Relaxed structures: InP/In0.75Ga0.25As0.0625P0.9375 on In0.75Ga0.25As0.0625P0.9375(001)

Each layer is strained to the substrate's lattice, and an alloy is one quasirandom cell.

Bulk InP, strained in its (001) plane (InP), relaxed in r2SCAN+rVV10:
{"group": "I-4m2", "cell": {"a": 4.091, "c": 5.997}, "sites": [["In", "2a", 0, 0, 0], ["P", "2d", 0, 0.5, 0.75]]}

Bulk In0.75Ga0.25As0.0625P0.9375, strained in its (001) plane (1 As, 4 Ga, 12 In and 15 P atoms), relaxed in r2SCAN+rVV10:
32
Lattice="8.1812 0 0 0 8.1812 0 0 0 11.5687" pbc="T T T"
In 4.15 4.11 0.688
In 8.128 4.152 0.734
In 8.132 8.119 0.742
In 4.153 8.16 0.694
P 2.057 4.097 2.124
P 2.05 8.175 2.155
P 6.128 4.197 2.272
P 6.142 8.071 2.302
In 2.018 2.064 3.64
In 6.153 2.061 3.648
In 2.029 6.117 3.652
Ga 6.144 6.114 3.664
P 4.197 6.133 5.002
P 4.094 2.043 5.087
P 8.067 6.037 5.091
P 8.164 2.147 5.178
In 4.14 4.115 6.525
Ga 8.121 4.109 6.534
In 4.151 8.153 6.523
In 8.123 8.164 6.531
P 1.945 4.115 7.825
P 2.052 8.165 7.911
P 6.22 4.098 8.024
P 6.132 8.176 8.11
In 2.073 2.07 9.332
Ga 6.119 2.061 9.351
In 2.03 6.117 9.366
Ga 6.152 6.122 9.374
P 4.192 6.124 10.724
P 8.081 6.137 10.75
As 8.082 2.044 10.79
P 4.203 2.057 10.755

A superlattice of the two layers (1 As, 5 Ga, 43 In and 47 P atoms), relaxed in r2SCAN:
96
Lattice="8.1812 0 0 0 8.1812 0 0 0 35.3417" pbc="T T T"
In 4.105 4.109 0.768
In 8.171 4.118 0.754
In 4.105 8.163 0.77
In 8.17 8.159 0.758
P 2.043 4.112 2.243
P 2.043 8.161 2.244
P 6.141 4.094 2.272
P 6.14 8.179 2.273
In 2.044 2.046 3.727
In 6.138 2.046 3.758
In 2.045 6.136 3.764
In 6.137 6.136 3.766
P 0.009 2.045 5.243
P 4.083 2.045 5.24
P 0.001 6.136 5.257
P 4.09 6.137 5.256
In 0.002 0.003 6.745
In 4.088 0.004 6.745
In 0.002 4.088 6.744
In 4.089 4.087 6.743
P 2.045 0 8.242
P 6.136 0.001 8.239
P 2.045 4.09 8.24
P 6.136 4.089 8.237
In 2.044 2.046 9.733
In 6.137 2.046 9.734
In 2.045 6.135 9.735
In 6.136 6.135 9.736
P 0.001 2.047 11.228
P 4.09 2.046 11.224
P 0.002 6.133 11.234
P 4.089 6.134 11.232
In 0.003 0.003 12.723
In 4.087 0.004 12.72
In 0.003 4.086 12.731
In 4.087 4.085 12.725
P 2.047 0.013 14.222
P 6.134 0.006 14.208
P 2.049 4.076 14.232
P 6.132 4.084 14.218
In 6.135 2.04 15.716
In 2.05 6.14 15.698
In 6.13 6.14 15.693
In 2.045 2.04 15.751
P 4.109 2.031 17.241
P 8.162 2.039 17.228
P 4.091 6.148 17.196
P 8.179 6.14 17.173
In 4.11 4.11 18.693
In 8.16 4.115 18.684
In 4.11 8.159 18.741
In 8.162 8.154 18.702
P 2.039 4.09 20.143
P 2.023 0 20.192
P 6.14 4.193 20.213
P 6.161 8.074 20.261
In 6.155 2.064 21.612
Ga 6.155 6.11 21.621
In 2.011 2.067 21.655
In 2.014 6.114 21.652
P 4.206 6.131 22.964
P 4.105 2.044 23.067
P 8.055 6.035 23.076
P 8.148 2.149 23.166
In 4.145 4.118 24.496
Ga 8.114 4.109 24.511
In 4.157 8.149 24.493
In 8.119 8.163 24.507
P 1.945 4.116 25.79
P 2.053 8.164 25.88
P 6.22 4.101 25.996
P 6.132 8.174 26.085
In 2.07 2.073 27.298
Ga 6.121 2.064 27.314
In 2.026 6.115 27.334
Ga 6.154 6.121 27.345
P 4.206 2.068 28.709
P 4.193 6.113 28.681
P 8.078 6.132 28.724
As 8.079 2.048 28.76
In 4.159 4.11 30.226
In 4.158 8.161 30.187
In 8.124 4.151 30.283
In 8.126 8.121 30.275
P 2.073 8.173 31.641
P 2.065 4.099 31.656
P 6.124 4.198 31.835
P 6.116 8.073 31.817
In 2.05 2.042 33.135
In 6.131 2.041 33.19
In 2.063 6.14 33.155
Ga 6.12 6.139 33.205
P 8.095 6.142 34.549
P 0.016 2.042 34.642
P 4.182 6.137 34.58
P 4.076 2.044 34.653
